Relaxed structures from a DFT study of Al on Mo's site at the 1/2⟨111⟩ screw dislocation in Mo (Im-3m)

They can include metastable forms and reference structures, such as a clean host or a free molecule. Learned potentials proposed many of the starting structures, and made any amorphous part.

The defect in the dipole's cell (AlMo692), relaxed in PBEsol with the first 510 atoms held:
693
Lattice="26.8772 -24.396 1.3538 26.8772 24.396 -1.3538 0 0 8.1315" pbc="T T T"
Mo 27.551 21.079 -1.038
Mo 37.763 12.198 -0.619
Mo 14.741 12.197 -0.55
Mo 18.612 9.994 -0.378
Mo 18.611 14.401 -0.379
Mo 33.944 14.419 -0.445
Mo 18.619 5.584 -0.28
Mo 22.465 7.778 -0.258
Mo 30.125 7.75 -0.296
Mo 26.304 9.98 -0.275
Mo 22.466 12.197 -0.3
Mo 30.128 12.197 -0.337
Mo 26.304 14.414 -0.275
Mo 22.464 16.616 -0.258
Mo 30.125 16.645 -0.294
Mo 26.291 5.543 -0.197
Mo 26.291 18.851 -0.195
Mo 30.104 21.093 -0.162
Mo 18.591 1.157 -0.052
Mo 9.552 3.385 -0.087
Mo 22.445 3.35 -0.132
Mo 26.25 1.105 -0.048
Mo 26.25 23.29 -0.046
Mo 9.573 7.785 0.066
Mo 18.54 -3.298 0.217
Mo 14.756 -1.093 0.219
Mo 13.46 5.582 0.335
Mo 13.452 9.99 0.295
Mo 36.489 14.414 0.348
Mo 4.481 -1.073 0.375
Mo 50.574 -1.123 0.409
Mo 14.707 -5.544 0.492
Mo 8.275 1.167 0.533
Mo 17.328 7.789 0.514
Mo 17.321 12.197 0.467
Mo 32.672 12.197 0.495
Mo 32.671 16.646 0.538
Mo 37.745 -9.991 0.606
Mo 4.43 3.369 0.609
Mo 21.183 9.991 0.593
Mo 28.854 9.975 0.601
Mo 25.027 12.197 0.622
Mo 21.183 14.403 0.593
Mo 28.854 14.42 0.602
Mo 10.887 -7.77 0.749
Mo 13.476 1.164 0.683
Mo 17.332 3.379 0.684
Mo 28.844 5.531 0.683
Mo 21.181 5.573 0.682
Mo 25.023 7.767 0.661
Mo 25.022 16.627 0.661
Mo 21.18 18.821 0.681
Mo 28.843 18.864 0.685
Mo 10.882 -3.336 0.824
Mo 24.998 3.333 0.777
Mo 8.274 5.585 0.841
Mo 24.997 21.062 0.779
Mo 24.946 -1.106 0.948
Mo 21.143 1.14 0.86
Mo 7.066 -5.528 0.996
Mo 28.752 -3.35 1.032
Mo 17.288 -1.068 1.019
Mo 24.905 -18.852 1.096
Mo 24.905 -5.544 1.097
Mo 21.092 -3.304 1.065
Mo 12.16 3.405 1.129
Mo 12.16 7.783 1.13
Mo 32.578 -18.811 1.182
Mo 21.071 -16.646 1.194
Mo 28.732 -16.617 1.158
Mo 24.893 -14.415 1.175
Mo 21.069 -12.198 1.237
Mo 28.731 -12.198 1.2
Mo 24.893 -9.98 1.175
Mo 21.071 -7.75 1.196
Mo 28.732 -7.779 1.159
Mo 49.321 -3.351 1.222
Mo 7.031 -1.067 1.238
Mo 32.585 -14.402 1.279
Mo 17.252 -9.977 1.346
Mo 32.585 -9.994 1.279
Mo 17.254 -5.528 1.26
Mo 16.033 9.992 1.327
Mo 35.216 12.198 1.302
Mo 16.033 14.403 1.326
Mo 35.217 16.638 1.335
Mo 36.455 -12.198 1.45
Mo 13.438 -3.337 1.432
Mo 3.176 1.141 1.397
Mo 16.046 5.584 1.418
Mo 31.4 9.973 1.448
Mo 31.4 14.422 1.449
Mo 13.434 -12.198 1.52
Mo 13.433 -7.771 1.506
Mo 19.9 7.787 1.502
Mo 23.747 9.985 1.53
Mo 19.897 12.197 1.456
Mo 27.58 12.197 1.513
Mo 23.747 14.409 1.53
Mo 19.899 16.607 1.502
Mo 31.394 18.871 1.538
Mo 40.328 -9.991 1.648
Mo 10.846 1.166 1.581
Mo 6.988 3.379 1.576
Mo 19.891 3.368 1.649
Mo 23.737 5.558 1.61
Mo 27.576 7.757 1.552
Mo 27.576 16.637 1.553
Mo 23.736 18.836 1.611
Mo 16.045 1.166 1.726
Mo 27.551 3.316 1.671
Mo 27.551 21.079 1.672
Mo 27.5 -23.273 1.845
Mo 9.613 -5.544 1.763
Mo 27.5 -1.123 1.845
Mo 23.697 1.122 1.766
Mo 23.645 -21.079 1.938
Mo 23.645 -3.317 1.94
Mo 19.838 -1.074 1.882
Mo 10.861 5.582 1.923
Mo 27.46 -18.837 2
Mo 27.46 -5.559 2.001
Mo 5.78 -3.297 2.04
Mo 9.564 -1.092 2.039
Mo 23.621 -16.638 2.058
Mo 31.297 -16.608 2.109
Mo 27.449 -14.409 2.081
Mo 23.616 -12.198 2.098
Mo 27.449 -9.986 2.081
Mo 23.62 -7.758 2.059
Mo 31.297 -7.788 2.109
Mo 19.802 -5.525 2.075
Mo 15.989 -3.308 2.129
Mo 37.763 12.198 2.091
Mo 19.796 -14.423 2.162
Mo 31.3 -12.198 2.155
Mo 19.796 -9.974 2.163
Mo 1.927 -1.089 2.201
Mo 14.747 7.785 2.193
Mo 14.741 12.197 2.161
Mo 35.164 -14.403 2.285
Mo 15.981 -12.198 2.309
Mo 35.163 -9.993 2.284
Mo 15.98 -7.759 2.277
Mo 51.823 1.105 2.303
Mo 5.729 1.157 2.31
Mo 14.768 3.384 2.347
Mo 18.612 9.994 2.332
Mo 18.611 14.401 2.332
Mo 33.944 14.419 2.266
Mo 18.619 5.584 2.431
Mo 30.125 7.75 2.415
Mo 26.304 9.98 2.436
Mo 22.466 12.197 2.411
Mo 30.128 12.197 2.373
Mo 26.304 14.414 2.436
Mo 30.125 16.645 2.417
Mo 39.037 -12.198 2.483
Mo 12.16 -9.986 2.483
Mo 12.16 -5.555 2.483
Mo 12.159 -1.109 2.486
Mo 26.291 5.543 2.514
Mo 22.465 7.778 2.452
Mo 22.464 16.616 2.452
Mo 26.291 18.851 2.515
Mo 30.104 21.093 2.549
Mo 9.552 3.385 2.624
Mo 22.445 3.35 2.579
Mo 26.25 1.105 2.663
Mo 18.591 1.157 2.659
Mo 26.25 23.29 2.665
Mo 26.199 -21.062 2.832
Mo 8.331 -3.307 2.838
Mo 26.198 -3.333 2.834
Mo 22.392 -1.089 2.766
Mo 9.573 7.785 2.777
Mo 22.353 -18.865 2.926
Mo 30.016 -18.822 2.929
Mo 26.174 -16.628 2.949
Mo 26.174 -7.768 2.95
Mo 30.016 -5.574 2.929
Mo 22.352 -5.531 2.928
Mo 18.54 -3.298 2.928
Mo 14.756 -1.093 2.93
Mo 22.342 -14.42 3.009
Mo 30.013 -14.404 3.018
Mo 26.17 -12.198 2.989
Mo 22.342 -9.975 3.01
Mo 30.013 -9.992 3.018
Mo 13.46 5.582 3.046
Mo 13.452 9.99 3.005
Mo 33.869 -16.606 3.099
Mo 18.525 -12.198 3.116
Mo 33.875 -12.198 3.144
Mo 18.525 -7.75 3.074
Mo 4.481 -1.073 3.086
Mo 50.574 -1.123 3.12
Mo 36.489 14.414 3.059
Mo 14.707 -5.544 3.203
Mo 8.275 1.167 3.243
Mo 17.328 7.789 3.224
Mo 17.321 12.197 3.178
Mo 32.672 12.197 3.205
Mo 32.671 16.646 3.249
Mo 37.745 -14.406 3.317
Mo 14.708 -9.982 3.263
Mo 37.745 -9.991 3.316
Mo 4.43 3.369 3.32
Mo 21.183 9.991 3.303
Mo 28.854 9.975 3.312
Mo 25.027 12.197 3.332
Mo 21.183 14.403 3.303
Mo 28.854 14.42 3.313
Mo 13.476 1.164 3.394
Mo 17.332 3.379 3.394
Mo 28.844 5.531 3.393
Mo 21.181 5.573 3.393
Mo 25.023 7.767 3.371
Mo 25.022 16.627 3.372
Mo 21.18 18.821 3.392
Mo 28.844 18.864 3.396
Mo 10.887 -7.77 3.459
Mo 10.882 -3.336 3.535
Mo 24.998 3.333 3.488
Mo 24.997 21.062 3.489
Mo 21.143 1.14 3.571
Mo 8.274 5.585 3.552
Mo 28.753 -21.045 3.743
Mo 7.066 -5.528 3.707
Mo 28.752 -3.35 3.743
Mo 17.288 -1.068 3.73
Mo 24.946 -1.106 3.658
Mo 24.905 -18.852 3.806
Mo 24.905 -5.544 3.808
Mo 21.092 -3.304 3.775
Mo 12.16 3.405 3.839
Mo 12.16 7.783 3.84
Mo 32.578 -18.811 3.893
Mo 21.071 -16.646 3.905
Mo 28.732 -16.617 3.869
Mo 24.893 -14.415 3.885
Mo 21.069 -12.198 3.948
Mo 28.731 -12.198 3.911
Mo 24.893 -9.98 3.886
Mo 21.071 -7.75 3.906
Mo 28.732 -7.779 3.869
Mo 49.321 -3.351 3.932
Mo 7.031 -1.067 3.949
Mo 32.585 -14.402 3.989
Mo 32.585 -9.994 3.989
Mo 17.254 -5.528 3.97
Mo 16.033 9.992 4.037
Mo 35.216 12.198 4.013
Mo 16.033 14.403 4.036
Mo 35.217 16.638 4.045
Mo 17.253 -9.977 4.056
Mo 13.438 -3.337 4.143
Mo 3.176 1.141 4.108
Mo 16.046 5.584 4.129
Mo 13.434 -12.198 4.23
Mo 36.455 -12.198 4.161
Mo 13.433 -7.771 4.217
Mo 19.9 7.787 4.213
Mo 23.747 9.985 4.24
Mo 31.4 9.973 4.158
Mo 19.897 12.197 4.166
Mo 27.58 12.197 4.223
Mo 23.747 14.409 4.24
Mo 31.4 14.422 4.159
Mo 19.899 16.607 4.212
Mo 31.394 18.871 4.248
Mo 10.846 1.166 4.292
Mo 6.988 3.379 4.286
Mo 23.737 5.558 4.321
Mo 27.576 7.757 4.262
Mo 27.576 16.637 4.264
Mo 23.736 18.836 4.321
Mo 40.328 -9.991 4.359
Mo 16.045 1.166 4.437
Mo 27.551 3.316 4.381
Mo 19.891 3.368 4.359
Mo 27.551 21.079 4.383
Mo 9.613 -5.544 4.473
Mo 23.697 1.122 4.476
Mo 27.5 -23.273 4.556
Mo 23.645 -21.079 4.649
Mo 19.838 -1.074 4.593
Mo 27.5 -1.123 4.556
Mo 10.861 5.582 4.634
Mo 27.46 -18.837 4.71
Mo 27.46 -5.559 4.711
Mo 23.645 -3.317 4.651
Mo 9.564 -1.092 4.749
Mo 23.621 -16.638 4.768
Mo 31.297 -16.608 4.82
Mo 27.449 -14.409 4.792
Mo 23.616 -12.198 4.809
Mo 27.449 -9.986 4.792
Mo 23.62 -7.758 4.77
Mo 31.297 -7.788 4.819
Mo 19.802 -5.525 4.785
Mo 5.78 -3.298 4.751
Mo 15.989 -3.308 4.839
Mo 37.763 12.198 4.802
Mo 19.796 -14.423 4.873
Mo 31.3 -12.198 4.865
Mo 19.796 -9.974 4.874
Mo 1.927 -1.089 4.911
Mo 14.747 7.785 4.903
Mo 14.741 12.197 4.871
Mo 35.164 -14.403 4.996
Mo 15.981 -12.198 5.019
Mo 35.163 -9.993 4.995
Mo 15.98 -7.759 4.987
Mo 51.823 1.105 5.013
Mo 5.729 1.157 5.021
Mo 18.612 9.994 5.043
Mo 18.611 14.401 5.042
Mo 33.944 14.419 4.976
Mo 14.768 3.384 5.058
Mo 18.619 5.584 5.141
Mo 30.125 7.75 5.125
Mo 26.304 9.98 5.146
Mo 22.466 12.197 5.121
Mo 30.128 12.197 5.084
Mo 26.304 14.414 5.146
Mo 30.125 16.645 5.127
Mo 39.037 -12.198 5.193
Mo 12.16 -9.986 5.193
Mo 12.16 -5.555 5.193
Mo 12.159 -1.109 5.196
Mo 26.291 5.543 5.224
Mo 22.465 7.778 5.163
Mo 22.464 16.616 5.163
Mo 26.291 18.851 5.226
Mo 9.552 3.385 5.334
Mo 22.445 3.35 5.289
Mo 30.104 21.093 5.259
Mo 26.25 1.105 5.373
Mo 18.591 1.157 5.369
Mo 26.25 23.29 5.375
Mo 26.199 -21.062 5.543
Mo 8.331 -3.307 5.549
Mo 26.198 -3.333 5.544
Mo 22.392 -1.089 5.476
Mo 9.573 7.785 5.487
Mo 22.353 -18.865 5.636
Mo 30.016 -18.822 5.64
Mo 30.016 -5.574 5.639
Mo 22.352 -5.531 5.639
Mo 18.54 -3.298 5.638
Mo 14.756 -1.093 5.64
Mo 26.174 -16.628 5.66
Mo 22.342 -14.42 5.719
Mo 30.013 -14.404 5.729
Mo 26.17 -12.198 5.7
Mo 22.342 -9.975 5.72
Mo 30.013 -9.992 5.729
Mo 26.174 -7.768 5.661
Mo 13.452 9.99 5.716
Mo 33.869 -16.606 5.809
Mo 18.525 -12.198 5.827
Mo 18.525 -7.75 5.785
Mo 4.481 -1.073 5.796
Mo 50.574 -1.123 5.83
Mo 13.46 5.582 5.756
Mo 36.489 14.414 5.769
Mo 33.875 -12.198 5.854
Mo 14.707 -5.544 5.913
Mo 17.328 7.789 5.935
Mo 17.321 12.197 5.888
Mo 32.672 12.197 5.916
Mo 37.745 -14.406 6.027
Mo 14.708 -9.982 5.973
Mo 37.745 -9.991 6.027
Mo 8.275 1.167 5.954
Mo 4.43 3.369 6.03
Mo 21.183 9.991 6.014
Mo 28.854 9.975 6.022
Mo 25.027 12.197 6.043
Mo 21.183 14.403 6.014
Mo 28.854 14.42 6.024
Mo 32.671 16.646 5.96
Mo 13.476 1.164 6.105
Mo 17.332 3.379 6.105
Mo 28.844 5.531 6.104
Mo 21.181 5.573 6.103
Mo 25.023 7.767 6.082
Mo 25.022 16.627 6.083
Mo 21.18 18.821 6.103
Mo 28.844 18.864 6.107
Mo 10.887 -7.77 6.17
Mo 10.882 -3.336 6.245
Mo 24.998 3.333 6.198
Mo 24.997 21.062 6.2
Mo 21.143 1.14 6.281
Mo 8.274 5.585 6.262
Mo 7.066 -5.528 6.417
Mo 17.288 -1.068 6.44
Mo 24.946 -1.106 6.369
Mo 28.753 -21.045 6.454
Mo 24.905 -18.852 6.517
Mo 24.905 -5.544 6.518
Mo 28.752 -3.35 6.453
Mo 21.092 -3.304 6.486
Mo 32.578 -18.811 6.603
Mo 21.071 -16.646 6.615
Mo 28.732 -16.617 6.579
Mo 24.893 -14.415 6.596
Mo 28.731 -12.198 6.621
Mo 24.893 -9.98 6.596
Mo 21.071 -7.75 6.617
Mo 28.732 -7.779 6.58
Mo 49.321 -3.351 6.643
Mo 12.16 3.405 6.55
Mo 12.16 7.783 6.551
Mo 32.585 -14.402 6.7
Mo 21.069 -12.198 6.658
Mo 32.585 -9.994 6.7
Mo 17.254 -5.528 6.681
Mo 7.031 -1.067 6.659
Mo 16.033 9.992 6.748
Mo 35.216 12.198 6.724
Mo 16.033 14.403 6.747
Mo 17.253 -9.977 6.767
Mo 3.176 1.141 6.819
Mo 16.046 5.584 6.839
Mo 35.217 16.638 6.756
Mo 13.434 -12.198 6.941
Mo 36.455 -12.198 6.871
Mo 13.433 -7.771 6.927
Mo 13.438 -3.337 6.854
Mo 19.9 7.787 6.924
Mo 31.4 9.973 6.869
Mo 19.897 12.197 6.877
Mo 27.58 12.197 6.934
Mo 31.4 14.422 6.87
Mo 19.899 16.607 6.923
Mo 10.846 1.166 7.003
Mo 6.988 3.379 6.997
Mo 23.737 5.558 7.032
Mo 27.576 7.757 6.973
Mo 23.747 9.985 6.951
Mo 23.747 14.409 6.951
Mo 27.576 16.637 6.974
Mo 23.736 18.836 7.032
Mo 31.394 18.871 6.959
Mo 40.328 -9.991 7.069
Mo 16.045 1.166 7.148
Mo 27.551 3.316 7.092
Mo 19.891 3.368 7.07
Mo 9.613 -5.544 7.184
Mo 23.697 1.122 7.187
Mo 27.5 -23.273 7.266
Mo 19.838 -1.074 7.304
Mo 27.5 -1.123 7.266
Mo 10.861 5.582 7.345
Mo 23.645 -21.079 7.359
Mo 27.46 -18.837 7.421
Mo 27.46 -5.559 7.421
Mo 23.645 -3.317 7.361
Mo 23.621 -16.638 7.479
Mo 31.297 -16.608 7.53
Mo 27.449 -14.409 7.502
Mo 23.616 -12.198 7.519
Mo 27.449 -9.986 7.502
Mo 23.62 -7.758 7.48
Mo 31.297 -7.788 7.529
Mo 19.802 -5.525 7.496
Mo 5.78 -3.297 7.462
Mo 15.989 -3.308 7.55
Mo 9.564 -1.092 7.46
Mo 19.796 -14.423 7.583
Mo 31.3 -12.198 7.575
Mo 19.796 -9.974 7.584
Mo 1.927 -1.089 7.622
Mo 14.747 7.785 7.614
Mo 35.164 -14.403 7.705
Mo 15.981 -12.198 7.729
Mo 35.163 -9.993 7.705
Mo 15.98 -7.759 7.698
Mo 51.823 1.105 7.724
Mo 5.729 1.157 7.732
Mo 14.768 3.384 7.769
Mo 39.037 -12.198 7.903
Mo 12.16 -9.986 7.904
Mo 12.16 -5.555 7.904
Mo 12.159 -1.109 7.907
Mo 22.392 -1.089 8.187
Mo 26.199 -21.062 8.253
Mo 22.353 -18.865 8.346
Mo 30.016 -5.574 8.349
Mo 22.352 -5.531 8.349
Mo 8.33 -3.307 8.26
Mo 26.198 -3.333 8.254
Mo 30.016 -18.822 8.35
Mo 26.174 -16.628 8.37
Mo 22.342 -14.42 8.429
Mo 30.013 -14.404 8.439
Mo 26.17 -12.198 8.41
Mo 22.342 -9.975 8.43
Mo 30.013 -9.992 8.439
Mo 26.174 -7.768 8.371
Mo 33.869 -16.606 8.519
Mo 18.525 -12.198 8.537
Mo 18.525 -7.75 8.495
Mo 33.875 -12.198 8.564
Mo 37.745 -14.406 8.737
Mo 14.708 -9.982 8.684
Mo 28.753 -21.045 9.164
Mo 33.945 9.974 -0.443
Mo 30.103 3.304 -0.162
Mo 44.131 5.526 -0.102
Mo 40.34 3.326 0.053
Mo 33.864 -3.378 0.219
Mo 37.731 -1.114 0.192
Mo 40.31 7.764 0.151
Mo 46.767 -3.37 0.289
Mo 42.926 -1.167 0.36
Mo 36.493 5.536 0.411
Mo 36.49 9.979 0.35
Mo 46.717 1.072 0.522
Mo 32.673 7.749 0.539
Mo 37.738 -5.577 0.566
Mo 36.428 1.098 0.704
Mo 32.653 3.295 0.689
Mo 46.68 5.524 0.716
Mo 41.622 -7.783 0.833
Mo 28.802 1.088 0.847
Mo 42.884 3.309 0.755
Mo 42.854 7.752 0.918
Mo 41.642 -3.372 0.993
Mo 32.604 -1.158 0.956
Mo 45.494 -5.585 1.072
Al 39.035 1.133 1.127
Mo 39.036 5.552 1.128
Mo 39.037 9.983 1.129
Mo 32.579 -5.584 1.181
Mo 17.253 -14.419 1.343
Mo 36.432 -3.371 1.258
Mo 45.469 -1.158 1.296
Mo 35.22 7.753 1.339
Mo 36.452 -7.783 1.42
Mo 49.272 1.088 1.408
Mo 41.645 1.097 1.548
Mo 35.19 3.31 1.499
Mo 31.395 5.524 1.539
Mo 45.421 3.294 1.565
Mo 40.336 -5.577 1.686
Mo 31.357 1.073 1.732
Mo 41.58 5.536 1.845
Mo 44.203 -7.789 1.865
Mo 35.147 -1.166 1.893
Mo 41.584 9.979 1.907
Mo 31.306 -3.369 1.964
Mo 44.209 -3.378 2.033
Mo 40.341 -1.115 2.058
Mo 37.764 7.764 2.106
Mo 35.153 -5.58 2.194
Mo 48.022 -1.143 2.212
Mo 37.734 3.325 2.202
Mo 33.944 9.977 2.267
Mo 44.164 1.066 2.361
Mo 47.971 3.303 2.416
Mo 33.943 5.526 2.358
Mo 39.037 -7.78 2.482
Mo 39.041 -3.397 2.487
Mo 30.103 3.303 2.549
Mo 33.897 1.064 2.603
Mo 44.13 5.526 2.608
Mo 42.921 -5.583 2.768
Mo 30.053 -1.142 2.752
Mo 40.293 3.296 2.753
Mo 33.865 -3.379 2.926
Mo 37.717 -1.134 2.894
Mo 40.309 7.764 2.86
Mo 46.766 -3.37 3.001
Mo 18.524 -16.647 3.07
Mo 33.87 -7.789 3.098
Mo 42.919 -1.168 3.07
Mo 36.489 5.542 3.126
Mo 36.49 9.981 3.06
Mo 46.722 1.072 3.233
Mo 32.673 7.749 3.25
Mo 37.738 -5.574 3.273
Mo 36.42 1.089 3.424
Mo 32.652 3.297 3.402
Mo 46.679 5.524 3.426
Mo 41.623 -7.784 3.544
Mo 42.866 3.306 3.47
Mo 28.803 1.088 3.557
Mo 42.854 7.754 3.63
Mo 41.642 -3.378 3.692
Mo 32.603 -1.157 3.669
Mo 45.494 -5.585 3.782
Mo 39.034 5.548 3.839
Mo 39.037 9.982 3.84
Mo 32.58 -5.585 3.891
Mo 39.005 1.113 3.882
Mo 36.432 -3.376 3.97
Mo 45.467 -1.157 4.003
Mo 17.252 -14.422 4.053
Mo 36.451 -7.784 4.13
Mo 49.269 1.088 4.118
Mo 35.218 7.758 4.051
Mo 35.202 3.304 4.209
Mo 41.629 1.083 4.263
Mo 45.415 3.293 4.272
Mo 31.394 5.524 4.251
Mo 40.337 -5.58 4.398
Mo 31.355 1.072 4.445
Mo 41.577 5.53 4.544
Mo 44.203 -7.79 4.576
Mo 35.147 -1.174 4.606
Mo 41.584 9.981 4.616
Mo 31.309 -3.367 4.675
Mo 44.206 -3.381 4.744
Mo 40.357 -1.168 4.757
Mo 37.764 7.763 4.815
Mo 35.153 -5.583 4.904
Mo 48.023 -1.144 4.923
Mo 37.751 3.336 4.906
Mo 33.946 9.975 4.978
Mo 44.165 1.064 5.07
Mo 47.971 3.304 5.127
Mo 33.945 5.526 5.068
Mo 39.037 -7.782 5.192
Mo 39.037 -3.409 5.192
Mo 33.909 1.064 5.315
Mo 30.102 3.305 5.259
Mo 44.128 5.526 5.318
Mo 42.92 -5.583 5.48
Mo 30.051 -1.142 5.462
Mo 40.324 3.336 5.479
Mo 33.867 -3.381 5.639
Mo 37.716 -1.166 5.623
Mo 40.31 7.763 5.573
Mo 46.765 -3.368 5.71
Mo 18.525 -16.647 5.779
Mo 33.87 -7.79 5.808
Mo 42.928 -1.175 5.778
Mo 36.496 5.53 5.843
Mo 36.49 9.981 5.772
Mo 46.719 1.071 5.941
Mo 37.737 -5.58 5.986
Mo 32.671 7.75 5.961
Mo 36.445 1.084 6.121
Mo 32.659 3.294 6.114
Mo 46.68 5.524 6.136
Mo 42.872 3.303 6.177
Mo 41.623 -7.784 6.254
Mo 28.804 1.088 6.269
Mo 42.856 7.757 6.337
Mo 41.641 -3.377 6.412
Mo 32.607 -1.156 6.382
Mo 45.494 -5.586 6.493
Mo 39.07 1.113 6.501
Mo 39.039 5.549 6.548
Mo 39.038 9.982 6.549
Mo 32.58 -5.584 6.602
Mo 36.431 -3.377 6.69
Mo 45.471 -1.158 6.716
Mo 17.252 -14.421 6.764
Mo 36.451 -7.784 6.84
Mo 49.271 1.088 6.829
Mo 35.219 7.755 6.758
Mo 35.208 3.306 6.915
Mo 41.654 1.088 6.96
Mo 45.422 3.296 6.983
Mo 31.395 5.524 6.96
Mo 40.335 -5.575 7.111
Mo 31.352 1.073 7.152
Mo 44.203 -7.789 7.286
Mo 35.155 -1.168 7.314
Mo 41.585 5.541 7.262
Mo 41.585 9.98 7.329
Mo 31.307 -3.369 7.384
Mo 44.208 -3.379 7.458
Mo 40.356 -1.136 7.487
Mo 37.765 7.764 7.528
Mo 35.153 -5.582 7.615
Mo 48.021 -1.142 7.633
Mo 37.781 3.296 7.633
Mo 44.177 1.064 7.781
Mo 47.971 3.303 7.837
Mo 33.944 5.526 7.779
Mo 39.037 -7.78 7.902
Mo 39.033 -3.397 7.897
Mo 33.909 1.066 8.024
Mo 42.92 -5.581 8.189
Mo 30.052 -1.142 8.174
Mo 18.524 -16.647 8.491
Mo 33.871 -7.789 8.519
